Relaxed structures: amorphous SiO2/HfO2 with an oxide layer of 75% Cs and 25% Sc

Each slab has the added oxide between SiO2 below and HfO2 above. Learned potentials melted, quenched and relaxed it. DFT then relaxed only its middle, for up to 12 steps.

A slab (Cs6Hf24O102Sc2Si24), relaxed in r2SCAN:
158
Lattice="10.5 0 0 0 10.5 0 0 0 30" pbc="T T F"
O 0.125 0.099 5.188
O 0.422 7.996 5.246
O 2.744 9.601 5.395
O 8.546 9.056 5.492
O 8.246 1.367 5.613
Si 1.164 9.407 5.654
O 7.656 3.997 5.797
O 8.871 6.288 5.755
Si 9.131 0.048 5.895
Si 9.46 7.758 5.976
O 4.395 0.877 6.345
O 6.388 6.367 6.332
O 4.925 8.612 6.41
Si 7.702 5.45 6.531
Si 7.792 2.586 6.602
Si 3.871 9.848 6.58
O 3.899 6.18 7.053
Si 5.206 7.167 7.093
O 3.931 3.467 7.156
O 6.352 2.299 7.256
O 1.158 9.436 7.266
Si 4.771 2.083 7.388
O 9.299 10.493 7.524
O 9.624 7.905 7.611
O 8.867 2.793 7.814
Si 3.706 4.853 7.988
O 7.91 5.144 8.137
Si 10.282 9.322 8.072
O 3.472 9.816 8.168
O 2.251 5.004 8.687
O 5.641 7.363 8.658
O 4.45 1.598 8.901
Si 8.786 3.986 8.924
O 10.243 4.718 9.076
O 4.714 5.037 9.268
Si 3.601 0.296 9.471
Si 1.087 5.238 9.746
O 10.328 9.293 9.662
Si 5.408 6.354 9.908
Cs 7.545 0.716 10.013
O 1.101 6.86 10.02
O 2.193 0.506 10.187
O 8.252 3.422 10.284
Si 0.474 8.187 10.691
O 4.623 10.302 10.67
O 6.551 5.729 10.88
O 4.691 7.42 10.966
O 1.494 4.487 11.108
O 1.576 9.02 11.495
O 9.734 7.593 11.553
Si 1.595 0.275 11.825
O 1.263 1.947 11.858
O 7.159 8.282 11.871
O 3.601 3.344 12.239
Si 1.928 3.373 12.248
Si 5.599 7.941 12.225
Si 4.475 0.12 12.262
Si 6.619 5.48 12.486
Si 8.511 7.652 12.584
O 5.372 1.419 12.671
O 2.969 0.285 12.775
O 6.135 4.01 12.94
O 0.235 10.491 12.856
Cs 9.117 2.779 13.014
O 8.085 6.081 12.969
O 5.017 9.24 12.989
Cs 2.422 6.61 13.147
Si 4.844 2.926 13.223
O 5.605 6.61 13.197
O 1.379 3.925 13.626
O 8.944 8.666 13.761
Si 10.299 9.583 14.151
O 0.917 8.532 14.671
O 4.519 2.864 14.76
O 9.842 0.171 15.311
Cs 1.7 2.936 16.017
Cs 4.684 0.139 16.071
Cs 4.766 5.366 16.216
Sc 0.946 7.78 16.562
O 9.496 8.187 16.642
O 1.862 6.116 17.078
O 7.366 6.431 17.204
O 7.316 9.279 17.25
O 1.258 9.632 17.244
Sc 9.806 10.314 17.204
Si 8.09 7.849 17.333
O 0.424 0.952 18.811
O 5.829 0.828 18.929
O 8.379 0.751 18.852
O 3.071 4.128 18.948
O 0.574 4.164 18.936
O 5.828 4.211 18.878
O 0.607 7.698 18.909
O 2.999 0.807 18.996
O 8.438 7.845 18.989
O 3.124 7.884 18.961
O 8.296 4.182 19.058
Hf 1.785 5.928 19.087
O 5.927 7.771 19.095
Hf 1.815 9.495 19.223
Hf 7.008 5.92 19.27
Hf 6.948 9.591 19.336
Hf 1.725 2.509 19.43
Hf 6.979 2.533 19.393
Hf 4.383 0.771 20.503
Hf 9.648 0.778 20.495
Hf 4.395 4.275 20.476
Hf 9.702 4.266 20.495
Hf 9.778 7.719 20.523
Hf 4.425 7.758 20.49
O 0.295 9.548 20.612
O 0.321 5.976 20.68
O 5.546 5.951 20.714
O 5.545 2.534 20.787
O 5.499 9.573 20.763
O 0.303 2.495 20.862
O 3.034 6 20.855
O 8.291 6.052 20.905
O 8.261 9.57 20.938
O 8.252 2.433 20.957
O 3.019 2.511 20.989
O 3.017 9.553 20.964
O 4.166 0.766 22.619
O 9.418 0.767 22.63
O 4.166 4.273 22.624
O 9.417 4.27 22.631
O 4.165 7.766 22.621
O 9.418 7.764 22.63
O 1.639 0.766 22.817
O 6.891 0.767 22.82
O 1.637 4.27 22.811
O 6.892 4.268 22.821
O 1.636 7.763 22.817
O 6.89 7.768 22.823
Hf 2.755 2.519 23.098
Hf 8.008 2.517 23.111
Hf 2.756 6.017 23.103
Hf 8.008 6.019 23.114
Hf 2.754 9.515 23.1
Hf 8.006 9.517 23.113
Hf 0.173 0.765 24.211
Hf 5.416 0.766 24.205
Hf 0.174 4.266 24.212
Hf 5.42 4.267 24.208
Hf 0.171 7.764 24.215
Hf 5.416 7.767 24.209
O 1.321 2.519 24.628
O 4.123 2.518 24.573
O 6.565 2.517 24.632
O 9.378 2.517 24.585
O 1.32 6.012 24.635
O 4.122 6.026 24.582
O 6.564 6.015 24.636
O 9.375 6.023 24.591
O 1.321 9.514 24.634
O 4.123 9.518 24.573
O 6.565 9.518 24.636
O 9.379 9.518 24.584

A slab (Cs6Hf24O102Sc2Si24), relaxed in r2SCAN:
158
Lattice="10.5 0 0 0 10.5 0 0 0 30" pbc="T T F"
O 7.008 1.477 5.206
O 7.602 4.289 5.239
O 7.91 9.407 5.292
O 3.692 1.853 5.407
O 3.615 4.779 5.507
O 8.846 6.849 5.465
O 2.352 7.379 5.582
O 5.194 10.15 5.61
O 0.074 8.82 5.815
O 2.514 9.981 5.909
Si 6.789 10.482 5.851
Si 7.038 2.917 5.976
Si 9.007 8.393 6.018
Si 7.943 5.652 6.112
Si 3.836 0.393 6.16
Si 3.943 3.288 6.161
Si 2.973 6.073 6.329
Si 1.629 8.667 6.303
O 6.534 6.389 6.424
O 5.534 3.272 6.517
O 8.116 2.613 7.142
O 1.665 5.462 7.081
O 4.109 6.675 7.335
O 2.869 3.189 7.391
O 8.678 5.124 7.476
O 6.96 10.434 7.471
O 8.649 8.45 7.616
O 0.127 3.354 7.694
O 3.984 0.674 7.766
Si 5.672 6.67 7.755
Si 1.584 4.051 7.859
O 1.655 8.47 7.929
Si 9.042 3.619 7.99
Si 7.398 9.168 8.392
O 6.181 8.06 8.451
O 5.913 5.393 8.723
Si 3.618 0.699 9.334
O 1.765 4.43 9.432
O 8.744 3.633 9.545
Si 1.618 8.752 9.528
O 2.453 10.143 9.711
O 7.801 9.791 9.809
O 3.18 2.14 9.937
O 5.048 0.435 10.082
Si 5.952 4.522 10.096
O 0.072 8.734 10.073
O 6.342 2.866 10.158
O 2.394 7.674 10.502
O 4.412 4.436 10.569
O 8.975 1.486 11.008
Si 5.794 1.552 11.02
Si 9.2 3.094 10.996
Si 1.357 4.273 10.983
O 0.285 3.116 11.101
O 6.783 5.451 11.074
Si 8.202 0.096 11.167
Si 3.709 3.104 11.151
O 8.96 6.866 11.331
Si 9.843 8.214 11.482
O 0.994 5.708 11.568
O 6.825 0.632 11.856
Si 1.794 7.063 11.918
O 4.718 2.204 12.048
O 2.494 3.682 11.986
Cs 5.592 8.23 11.973
O 8.951 9.472 12.041
O 8.66 4.139 12.095
Si 8.018 5.697 12.145
O 0.619 8.032 12.485
O 2.951 6.833 12.99
O 7.544 6.233 13.514
Si 3.493 7.186 14.501
O 4.244 8.537 14.531
O 3.335 6.049 15.512
Cs 1.222 3.462 15.614
Cs 6.948 7.649 16.182
Cs 5.307 3.769 16.868
O 9.417 2.897 17.241
O 8.946 9.836 17.29
Cs 3.628 0.24 17.428
O 9.999 6.315 17.472
O 7.346 5.503 18.019
Hf 8.828 1.109 18.137
O 2.247 2.836 18.139
O 1.178 9.099 18.134
O 6.996 1.899 18.174
Hf 9.136 4.593 18.232
Hf 9.921 8.186 18.211
Cs 2.351 5.981 18.385
O 8.29 8.123 19.503
O 10.381 0.975 19.595
O 0.088 4.133 19.711
Hf 1.447 2.435 19.831
O 8.077 3.877 19.851
O 5.449 4.024 19.877
O 5.632 7.61 19.931
O 5.425 0.448 19.971
O 7.981 0.488 19.954
Sc 6.727 5.731 19.953
O 0.283 7.684 19.988
O 2.529 0.657 20.058
Hf 6.694 2.303 20.223
Sc 1.418 9.464 20.165
Hf 6.83 9.309 20.411
O 3.22 5.883 21.013
O 2.867 2.837 21.194
O 8.262 5.952 21.212
O 3.095 9.023 21.157
Hf 4.056 0.527 21.403
Hf 9.374 0.689 21.525
Hf 4.221 4.207 21.5
Hf 9.458 4.157 21.472
Hf 4.309 7.465 21.498
Hf 9.463 7.555 21.474
O 8.122 2.321 21.72
O 8.197 9.283 21.84
O 5.364 2.265 21.886
O 0.196 2.36 21.883
O 0.255 9.54 21.872
O 0.109 5.828 22.031
O 5.605 5.821 21.977
O 5.473 9.36 21.981
O 4.316 0.611 23.601
O 9.566 0.594 23.601
O 4.317 4.105 23.594
O 9.566 4.094 23.595
O 4.316 7.613 23.598
O 9.566 7.597 23.599
O 1.595 0.604 23.797
O 6.845 0.602 23.794
O 1.595 4.101 23.796
O 6.845 4.102 23.79
O 1.593 7.606 23.798
O 6.845 7.605 23.792
Hf 0.481 2.351 24.082
Hf 5.73 2.352 24.079
Hf 0.483 5.851 24.081
Hf 5.733 5.853 24.076
Hf 0.479 9.354 24.085
Hf 5.729 9.354 24.083
Hf 3.066 0.607 25.188
Hf 8.315 0.597 25.185
Hf 3.071 4.104 25.183
Hf 8.318 4.096 25.18
Hf 3.068 7.607 25.185
Hf 8.316 7.597 25.183
O 4.366 5.857 25.549
O 7.169 2.35 25.607
O 9.61 2.345 25.553
O 1.92 2.356 25.613
O 4.364 2.36 25.556
O 9.615 5.841 25.553
O 1.926 5.856 25.607
O 7.173 5.85 25.604
O 7.168 9.35 25.611
O 9.61 9.342 25.559
O 1.919 9.359 25.614
O 4.361 9.358 25.558

A slab (Cs6Hf24O102Sc2Si24), relaxed in r2SCAN:
158
Lattice="10.5 0 0 0 10.5 0 0 0 30" pbc="T T F"
O 0.666 5.363 5.147
O 9.705 2.914 5.229
O 2.442 7.147 5.517
O 4.953 0.424 5.588
O 10.183 0.298 5.656
O 7.594 1.298 5.667
O 0.193 8.203 5.753
O 2.316 9.972 5.754
Si 9.18 1.547 6.006
Si 10.303 4.247 5.963
O 4.221 5.457 5.995
Si 0.956 6.766 5.97
O 5.508 2.968 6.123
O 4.506 8.368 6.215
Si 0.749 9.684 6.219
Si 6.073 1.426 6.27
O 6.653 5.391 6.26
Si 3.874 9.891 6.29
O 9.153 5.271 6.421
Si 3.725 6.947 6.453
Si 5.353 4.503 6.64
O 0.578 3.699 7.284
Si 7.882 5.614 7.266
O 9.308 1.839 7.604
O 0.909 6.389 7.569
O 6.154 0.969 7.835
O 7.91 7.113 7.916
O 0.769 9.697 7.852
O 3.804 10.355 7.854
O 3.369 6.848 8.049
O 5.13 4.514 8.261
Si 10.492 2.656 8.379
O 7.689 4.542 8.487
Si 4.909 0.551 8.804
O 1.204 1.643 8.757
Si 2.011 6.292 8.755
Si 0.98 0.089 9.214
O 4.261 1.944 9.386
Si 6.305 4.761 9.353
O 2.335 4.85 9.421
O 9.74 3.244 9.641
Si 8.179 6.815 9.63
O 9.509 5.854 9.724
O 1.516 7.275 9.937
O 6.657 6.219 9.987
O 2.278 10.083 10.079
O 5.393 10.179 10.06
O 10.251 0.07 10.303
O 5.79 3.862 10.59
Si 4.634 2.722 10.734
Si 9.659 4.49 10.665
O 8.419 7.836 10.871
Si 2.226 4.523 11.005
O 0.685 4.268 11.333
O 3.311 3.404 11.419
Si 1.541 7.146 11.538
Si 5.385 0.072 11.664
Si 2.433 9.95 11.688
O 5.32 1.711 11.764
O 8.579 4.564 11.786
O 2.525 5.875 11.899
Si 10.179 0.302 11.958
O 0.089 6.939 12.195
O 2.219 8.427 12.189
O 3.892 10.222 12.208
O 1.31 0.368 12.396
Si 9.197 7.839 12.355
O 6.503 9.928 12.498
Cs 5.551 7.18 12.645
O 9.68 9.362 12.593
O 9.455 1.489 12.687
Cs 7.148 3.091 13.419
O 8.511 7.262 13.687
Cs 10.37 4.554 14.022
Cs 7.696 10.399 14.779
O 4.387 1.798 15.072
Cs 1.687 7.418 15.117
O 4.336 6.096 15.208
Sc 4.367 3.9 15.335
O 4.816 8.795 15.257
Cs 0.633 1.237 15.441
O 6.649 7.125 15.94
Sc 8.554 7.096 15.92
Hf 4.282 0.071 15.986
Si 5.061 7.324 15.986
O 9.719 8.831 16.027
O 2.67 3.983 16.227
O 5.999 4.07 16.326
O 2.495 9.958 16.328
O 9.499 5.314 16.631
O 4.389 7.58 17.543
O 8.373 7.793 17.88
Hf 9.784 9.232 17.919
O 4.478 10.396 17.944
O 0.874 2.753 18.01
O 1.059 7.984 18.027
O 4.458 2.586 18.074
O 8.004 3.239 18.234
Hf 2.72 3.836 18.168
Hf 9.848 4.229 18.216
O 8.78 0.387 18.346
Hf 6.026 3.99 18.256
Hf 2.638 9.397 18.34
O 0.887 10.474 18.439
O 1.312 5.194 18.69
O 4.177 5.065 18.884
O 6.545 5.795 18.992
Hf 4.716 6.894 19.429
Hf 4.642 1.242 19.613
Hf 7.914 1.638 19.594
O 9.514 5.65 19.591
Hf 0.844 6.847 19.62
Hf 7.964 7.031 19.619
Hf 1.089 1.546 19.654
O 6.38 0.398 19.761
O 2.849 0.216 19.879
O 2.836 7.829 19.929
O 2.663 2.794 20.05
O 9.813 2.591 20.11
O 6.177 2.896 20.076
O 6.242 8.04 20.13
O 9.781 8.223 20.061
O 1.011 1.626 21.749
O 4.514 1.624 21.744
O 8.012 1.628 21.744
O 1.019 6.877 21.731
O 4.514 6.875 21.742
O 8.013 6.877 21.735
O 1.019 4.152 21.933
O 4.516 4.151 21.934
O 8.017 4.155 21.932
O 1.017 9.406 21.928
O 4.518 9.402 21.941
O 8.015 9.405 21.935
Hf 2.767 3.036 22.228
Hf 6.266 3.038 22.223
Hf 9.765 3.04 22.229
Hf 2.766 8.289 22.22
Hf 6.267 8.289 22.225
Hf 9.766 8.292 22.214
Hf 1.015 0.371 23.329
Hf 4.517 0.374 23.33
Hf 8.016 0.376 23.328
Hf 1.019 5.628 23.317
Hf 4.518 5.622 23.325
Hf 8.018 5.627 23.32
O 2.766 1.668 23.704
O 6.264 1.669 23.699
O 9.759 1.672 23.706
O 2.769 4.478 23.75
O 6.267 4.476 23.748
O 9.768 4.483 23.747
O 2.761 6.92 23.695
O 6.27 6.917 23.697
O 9.768 6.923 23.685
O 2.763 9.726 23.748
O 9.768 9.728 23.745
O 6.269 9.726 23.756

A slab (Cs6Hf24O102Sc2Si24), relaxed in r2SCAN:
158
Lattice="10.5 0 0 0 10.5 0 0 0 30" pbc="T T F"
O 6.724 8.22 5.13
O 9.567 7.525 5.151
O 1.742 6.793 5.607
O 4.538 7.1 5.651
Si 8.147 7.855 5.919
Si 0.199 6.823 6.129
Si 5.357 8.448 6.068
O 7.968 3.675 6.299
O 10.166 5.298 6.379
Si 3.17 6.574 6.379
O 4.016 9.436 6.41
O 6.979 1.038 6.592
O 5.403 3.307 6.58
O 3.407 5.007 6.63
O 8.493 9.266 6.701
O 7.877 6.436 6.763
Si 6.842 2.643 6.927
Si 8.683 5.002 6.985
O 6.141 8.973 7.425
Si 7.304 10.127 7.412
Si 4.506 4.257 7.546
O 0.11 7.643 7.531
O 3.148 7.397 7.784
Si 3.329 9.028 7.858
O 1.824 9.548 8.108
O 6.963 2.756 8.537
O 5.345 5.358 8.46
O 3.683 3.305 8.557
O 8.854 4.557 8.558
Si 0.592 8.653 8.695
O 7.638 0.006 8.939
O 9.391 1.949 9.185
O 4.172 9.455 9.174
O 10.077 9.801 9.178
Si 8.339 3.208 9.281
Si 9.043 0.436 9.684
Si 3.123 3.473 10.036
O 0.863 7.737 10
O 1.676 4.224 10.084
Si 5.111 5.635 10.071
O 4.372 7.044 10.125
Si 4.289 8.584 10.554
O 4.188 4.479 10.72
O 3.019 2.079 10.842
O 8.003 3.55 10.803
O 6.39 5.706 11.036
O 8.852 0.479 11.321
O 2.89 8.685 11.37
Si 1.545 7.766 11.488
O 5.499 8.987 11.522
Si 1.275 4.711 11.586
Cs 8.505 7.975 11.55
O 0.566 1.578 11.736
O 10.172 4.768 11.717
O 1.842 6.199 11.875
Si 8.784 4.064 12.132
Si 2.078 1.979 12.207
Si 9.695 1.276 12.534
Cs 5.711 1.519 12.64
O 1.914 3.603 12.607
Si 6.34 5.477 12.711
O 0.774 8.506 12.656
O 8.957 2.683 12.949
O 7.989 5.21 12.938
O 2.667 0.911 13.194
Si 5.659 8.609 13.191
O 5.551 4.288 13.336
O 5.979 6.967 13.265
O 4.21 8.853 13.843
Sc 2.31 9.416 13.798
O 6.89 9.397 13.753
O 9.876 0.562 13.952
Cs 3.195 5.407 14.735
Cs 9.394 7.126 15.344
O 1.914 8.026 15.307
Si 0.103 0.989 15.427
O 1.312 10.372 15.438
O 0.675 2.469 15.479
Cs 7.721 2.932 16.452
Si 1.559 9.063 16.488
Cs 5.435 8.062 16.55
O 9.635 0.685 16.673
O 10.137 4.835 17.065
Sc 1.219 3.349 17.299
O 2.833 9.506 17.336
O 2.613 4.686 17.371
O 0.233 8.805 17.361
O 2.37 2.013 18.41
Hf 9.74 10.197 18.546
O 7.944 9.117 18.709
O 4.946 4.035 18.921
Hf 9.912 5.316 18.91
O 8.094 6.46 18.876
Hf 3.134 0.121 18.982
O 8.169 1.139 18.982
O 4.962 1.254 18.958
O 4.797 6.524 19.024
O 4.872 9.286 18.986
O 1.265 6.361 19.071
O 8.272 3.989 19.246
Hf 3.156 5.211 19.182
O 0.969 0.329 19.331
O 0.436 3.618 19.297
Hf 6.496 10.389 19.467
Hf 6.527 5.139 19.553
O 10.003 8.85 20.207
Hf 1.335 2.168 20.344
O 2.778 8.945 20.284
Hf 8.225 7.813 20.426
Hf 8.164 2.443 20.542
Hf 4.694 2.627 20.454
O 2.929 3.708 20.52
Hf 1.192 7.709 20.543
Hf 4.64 7.912 20.5
O 3.11 1.148 20.933
O 6.435 3.703 20.932
O 9.889 6.402 20.947
O 6.52 8.967 20.877
O 6.52 1.21 21.016
O 9.944 1.593 21.023
O 3.029 6.507 20.984
O 6.494 6.479 21.009
O 1.229 2.4 22.641
O 4.741 2.401 22.638
O 8.234 2.407 22.638
O 1.238 7.649 22.633
O 4.733 7.652 22.636
O 8.233 7.654 22.633
O 1.235 5.12 22.829
O 4.734 5.122 22.826
O 8.234 5.127 22.833
O 1.232 10.372 22.831
O 4.734 10.374 22.835
O 8.233 10.377 22.829
Hf 2.983 0.986 23.121
Hf 6.484 0.992 23.123
Hf 9.983 0.992 23.122
Hf 2.984 6.238 23.116
Hf 6.483 6.24 23.116
Hf 9.985 6.238 23.116
Hf 1.233 3.653 24.224
Hf 4.735 3.655 24.22
Hf 8.234 3.654 24.225
Hf 1.232 8.9 24.219
Hf 4.733 8.901 24.222
Hf 8.232 8.904 24.218
O 2.986 2.357 24.591
O 6.488 2.36 24.599
O 9.981 2.358 24.599
O 2.985 4.799 24.646
O 6.481 4.803 24.645
O 9.985 4.801 24.648
O 2.984 7.605 24.591
O 6.482 7.609 24.59
O 9.986 7.608 24.587
O 2.98 10.048 24.65
O 9.982 10.049 24.646
O 6.484 10.05 24.648

A slab (Cs6Hf24O102Sc2Si24), relaxed in r2SCAN:
158
Lattice="10.5 0 0 0 10.5 0 0 0 30" pbc="T T F"
O 8.241 4.316 5.127
O 0.232 5.026 5.246
O 5.349 4.508 5.259
O 10.277 2.437 5.648
O 2.716 5.594 5.66
O 0.695 7.567 5.716
Si 9.689 3.949 5.832
Si 6.854 4.629 5.941
O 0.072 10.287 5.895
O 8.18 1.117 6.089
Si 1.188 6.043 6.064
O 2.595 9.152 6.075
Si 3.985 4.705 6.185
O 5.634 1.477 6.308
Si 9.772 1.103 6.447
O 3.477 3.138 6.423
Si 0.996 9.025 6.383
O 6.851 6.189 6.451
O 5.046 8.304 6.888
Si 7.044 1.832 7.003
Si 4.295 1.884 7.121
O 6.988 3.467 7.093
Si 3.743 9.258 7.224
O 3.729 0.395 7.438
O 4.532 5.652 7.435
Si 5.669 6.847 7.391
O 9.613 4.097 7.459
O 0.929 5.877 7.675
O 0.747 9.041 7.994
O 9.845 1.242 8.098
O 7.288 1.22 8.499
O 4.702 2.615 8.505
Si 10.188 5.199 8.498
O 3.22 8.6 8.618
O 8.946 6.193 8.782
O 6.398 7.083 8.816
Si 8.715 0.994 9.262
Si 1.695 8.755 9.255
O 2.688 3.937 9.62
Si 7.661 6.517 9.657
Si 4.08 3.136 9.896
O 0.211 4.569 9.892
O 8.676 10.036 9.979
O 1.207 7.429 10.055
O 7.38 5.071 10.304
O 1.619 9.958 10.349
O 9.065 2.11 10.385
O 4.978 4.262 10.636
Si 1.552 4.239 10.736
O 6.08 9.548 10.709
O 7.919 7.583 10.854
O 3.814 1.949 10.957
Si 7.575 9.261 10.959
Cs 4.565 7.392 11.286
Si 6.392 4.367 11.397
Si 1.112 7.018 11.64
O 1.539 2.948 11.744
O 6.948 2.871 11.714
O 1.896 5.568 11.665
Si 8.587 2.656 11.829
Si 1.482 9.855 11.972
Si 2.865 2.046 12.288
O 9.207 4.043 12.34
O 10.243 6.87 12.38
O 1.917 8.299 12.37
O 8.012 9.524 12.534
O 2.441 0.473 12.635
O 0.029 10.101 12.577
O 6.477 5.329 12.664
Sc 8.518 5.887 12.721
O 8.811 1.544 12.988
Si 9.106 10.465 13.313
O 3.442 2.67 13.611
Cs 0.759 4.139 14.509
Cs 6.23 2.817 14.573
O 8.584 5.905 14.603
O 9.063 10.189 14.859
Cs 6.584 8.771 15.335
Cs 0.287 8.029 15.415
Cs 2.644 1.277 15.904
O 5.782 5.416 16.153
Sc 7.801 5.517 16.34
O 8.64 3.86 16.992
O 3.573 4.024 17.02
Si 4.454 5.414 17.041
O 3.615 6.816 17.033
O 8.511 7.189 17.088
O 4.821 5.384 18.677
O 4.505 1.839 18.822
O 9.761 1.802 18.819
O 4.507 9.088 18.823
O 9.754 9.115 18.838
O 7.226 1.843 18.859
O 2.032 1.921 18.865
Hf 8.485 3.475 18.875
O 7.579 5.459 18.947
O 2.028 8.998 18.855
O 7.218 9.095 18.904
O 2.189 5.457 18.977
Hf 3.345 7.315 19.023
Hf 8.454 7.453 18.993
Hf 3.352 3.621 19.077
Hf 8.586 0.22 19.342
Hf 3.357 0.207 19.358
O 10.113 3.925 20.073
O 10.117 7.004 20.117
Hf 0.648 1.994 20.335
Hf 0.664 8.936 20.343
Hf 5.901 1.97 20.399
Hf 6.081 5.438 20.36
Hf 5.869 8.95 20.411
O 4.786 3.733 20.532
Hf 0.88 5.46 20.455
O 4.795 7.159 20.464
O 4.757 0.21 20.781
O 10.038 0.22 20.753
O 7.303 3.648 20.807
O 2.059 7.28 20.849
O 7.288 7.255 20.828
O 2.022 0.204 20.861
O 7.288 0.228 20.902
O 2.051 3.64 20.852
O 0.9 1.962 22.52
O 6.149 1.956 22.52
O 0.898 5.457 22.52
O 6.148 5.46 22.52
O 0.898 8.956 22.518
O 6.148 8.959 22.521
O 3.427 1.957 22.718
O 8.679 1.957 22.716
O 3.427 5.459 22.715
O 8.677 5.453 22.716
O 3.428 8.958 22.716
O 8.675 8.956 22.716
Hf 2.316 0.207 23
Hf 7.564 0.207 23.002
Hf 2.313 3.708 23.003
Hf 7.564 3.705 23.003
Hf 2.313 7.209 23.002
Hf 7.563 7.205 23.002
Hf 4.901 1.957 24.107
Hf 10.152 1.957 24.106
Hf 4.9 5.458 24.105
Hf 10.151 5.454 24.106
Hf 4.902 8.957 24.107
Hf 10.15 8.955 24.103
O 0.948 0.209 24.471
O 3.756 0.207 24.532
O 6.198 0.21 24.478
O 9.006 0.207 24.529
O 0.947 3.71 24.478
O 3.754 3.709 24.53
O 6.195 3.708 24.475
O 9.004 3.705 24.532
O 0.948 7.207 24.477
O 3.756 7.21 24.529
O 6.199 7.208 24.478
O 9.007 7.205 24.526

A slab (Cs6Hf24O102Sc2Si24), relaxed in r2SCAN:
158
Lattice="10.5 0 0 0 10.5 0 0 0 30" pbc="T T F"
O 6.974 1.133 5.167
O 4.211 0.313 5.347
O 1.548 0.157 5.391
O 9.504 0.503 5.357
O 8.792 3.213 5.356
Si 8.408 1.641 5.755
O 10.424 8.464 5.884
Si 5.689 0.572 6.017
O 9.564 5.928 6.005
Si 2.854 0.858 6.063
O 3.076 2.492 6.138
Si 0.152 10.073 6.05
Si 8.686 4.574 6.302
O 7.142 5.053 6.283
O 6.045 9.573 6.511
Si 9.586 7.378 6.782
O 4.683 4.481 6.9
O 8.088 7.968 6.881
O 5.433 1.809 7.054
Si 4.251 2.934 7.199
Si 5.97 5.375 7.347
O 8.391 1.663 7.39
Cs 1.867 5.12 7.399
O 5.741 6.997 7.426
Si 6.633 8.383 7.424
O 2.651 0.529 7.673
O 0.504 2.255 7.728
O 0.215 10.229 7.686
O 9.149 4.119 7.795
Si 9.465 2.589 8.192
Si 1.196 0.878 8.307
O 10.138 7.206 8.315
O 3.826 2.789 8.739
O 6.43 4.784 8.783
O 6.766 9.087 8.866
O 9.164 2.357 9.844
O 1.154 1.027 9.88
Si 0.09 7.098 9.94
O 1.544 6.304 10.016
O 7.038 0.822 10.274
Si 5.865 4.863 10.291
Si 6.938 9.686 10.346
O 4.293 5.327 10.393
O 0.19 8.619 10.446
O 6.447 3.353 10.748
Si 7.608 2.218 10.805
O 9.408 6.393 10.847
Si 0.127 1.651 11.006
O 6.805 5.945 11.024
O 5.532 9.337 11.025
Si 2.919 6.162 11.062
O 3.358 7.774 11.051
O 8.191 9.065 11.113
Cs 3.7 2.099 11.403
O 9.912 0.37 11.583
Si 9.758 9.248 11.668
O 0.721 2.797 11.825
Si 8.174 6.085 11.891
Si 4.487 8.513 11.923
O 8.223 2.192 12.273
O 2.543 5.537 12.431
O 8.488 4.692 12.618
O 5.163 7.327 12.792
O 3.977 9.681 12.97
O 7.775 7.102 13.106
O 10.121 8.683 13.068
Si 8.191 3.347 13.468
Si 6.397 7.559 13.828
O 6.671 3.206 14.041
O 6.374 9.214 14.045
Si 4.932 9.99 14.299
Cs 1.655 3.574 14.428
O 5.188 1.071 14.484
Cs 1.882 7.502 14.47
O 9.231 3.186 14.65
O 6.075 6.904 15.246
Si 5.968 2.336 15.253
O 4.169 9.294 15.523
Cs 9.077 9.534 15.575
O 4.821 3.282 15.873
O 7.105 1.763 16.285
Sc 8.798 2.988 16.621
Sc 5.325 5.024 16.747
O 10.102 1.447 16.836
O 7.271 4.429 16.882
O 3.839 6.465 16.887
Hf 5.315 8.186 16.852
O 6.471 9.742 17.261
Cs 3.263 0.919 17.462
O 9.756 5.146 17.841
O 6.324 6.737 17.785
Hf 7.818 5.666 18.341
Hf 7.07 0.725 18.456
O 4.403 8.357 18.642
O 8.541 2.369 18.709
O 1.348 2.559 18.706
Hf 10.387 1.181 18.76
O 5.532 1.929 18.831
O 4.69 4.742 18.841
O 1.696 7.554 18.778
Hf 3.481 6.43 18.882
O 8.881 7.343 18.933
O 8.869 10.251 19.076
Hf 0.186 6.245 19.283
O 1.08 10.201 19.255
O 2.003 5.172 19.469
O 7.204 4.649 19.93
O 6.656 10.041 20.079
Hf 5.308 3.3 20.192
Hf 8.452 8.7 20.349
Hf 1.571 3.456 20.385
Hf 1.869 8.876 20.398
Hf 8.656 3.373 20.509
Hf 5.078 8.918 20.495
O 10.221 4.751 20.564
O 3.479 10.021 20.684
O 10.367 2.127 20.84
O 3.445 2.732 20.809
O 3.508 7.345 20.836
O 6.85 7.611 20.896
O 10.455 7.758 20.86
O 6.979 2.289 20.981
O 1.665 3.457 22.549
O 1.668 8.704 22.544
O 5.176 8.704 22.546
O 8.671 8.705 22.545
O 5.176 3.454 22.551
O 8.672 3.456 22.552
O 1.667 0.927 22.743
O 5.173 0.927 22.741
O 8.669 0.928 22.746
O 1.671 6.176 22.744
O 5.169 6.175 22.74
O 8.668 6.176 22.744
Hf 3.419 2.041 23.028
Hf 6.921 2.045 23.033
Hf 10.418 2.043 23.035
Hf 3.421 7.291 23.029
Hf 6.92 7.293 23.026
Hf 10.418 7.29 23.026
Hf 1.668 4.705 24.135
Hf 5.169 4.707 24.134
Hf 8.668 4.706 24.137
Hf 1.668 9.952 24.13
Hf 5.171 9.956 24.131
Hf 8.669 9.953 24.132
O 3.416 3.41 24.499
O 6.924 3.41 24.51
O 10.421 3.409 24.511
O 3.42 8.659 24.499
O 6.922 8.659 24.502
O 10.422 8.656 24.5
O 3.42 0.6 24.553
O 6.919 0.602 24.56
O 10.418 0.599 24.561
O 3.421 5.853 24.561
O 6.915 5.854 24.558
O 10.418 5.852 24.558
